Relaxed crystal structures

YbCu4Cd (F-43m), relaxed in r2SCAN:
{"group": "F-43m", "cell": {"a": 7.13}, "sites": [["Yb", "4a", 0, 0, 0], ["Cu", "16e", 0.6242, 0.6242, 0.6242], ["Cd", "4c", 0.25, 0.25, 0.25]]}

BaCu2 (P-3m1), relaxed in r2SCAN:
{"group": "P-3m1", "cell": {"a": 4.849, "c": 9.449}, "sites": [["Ba", "2d", "1/3", "2/3", 0.2875], ["Cu", "1a", 0, 0, 0], ["Cu", "3e", 0.5, 0, 0]]}

RaCu2 (P6/mmm), relaxed in r2SCAN:
{"group": "P6/mmm", "cell": {"a": 4.391, "c": 4.674}, "sites": [["Ra", "1a", 0, 0, 0], ["Cu", "2d", "1/3", "2/3", 0.5]]}

AcCu2Ag3 (P6/mmm), relaxed in r2SCAN:
{"group": "P6/mmm", "cell": {"a": 5.64, "c": 4.293}, "sites": [["Ac", "1a", 0, 0, 0], ["Cu", "2c", "1/3", "2/3", 0], ["Ag", "3g", 0.5, 0, 0.5]]}

SrCuAg (Imm2), relaxed in r2SCAN:
{"group": "Imm2", "cell": {"a": 4.63, "b": 7.59, "c": 7.878}, "sites": [["Sr", "2a", 0, 0, 0.55], ["Sr", "2b", 0, 0.5, 0.4596], ["Cu", "4d", 0, 0.1761, 0.1702], ["Ag", "4d", 0, 0.3008, 0.8434]]}

BaCuAg (Pmma), relaxed in r2SCAN:
{"group": "Pmma", "cell": {"a": 4.566, "b": 4.477, "c": 8.005}, "sites": [["Ba", "2e", 0.25, 0, 0.7599], ["Cu", "2f", 0.25, 0.5, 0.0665], ["Ag", "2f", 0.25, 0.5, 0.3991]]}

BaCuAg (Pmma), relaxed in PBE:
{"group": "Pmma", "cell": {"a": 4.623, "b": 4.47, "c": 8.116}, "sites": [["Ba", "2e", 0.25, 0, 0.7605], ["Cu", "2f", 0.25, 0.5, 0.0673], ["Ag", "2f", 0.25, 0.5, 0.3997]]}

Ba2Cu3Ag (P-6m2), relaxed in r2SCAN:
{"group": "P-6m2", "cell": {"a": 4.747, "c": 9.055}, "sites": [["Ba", "2g", 0, 0, 0.2567], ["Cu", "3j", 0.4999, 0.5001, 0], ["Ag", "1d", "1/3", "2/3", 0.5]]}
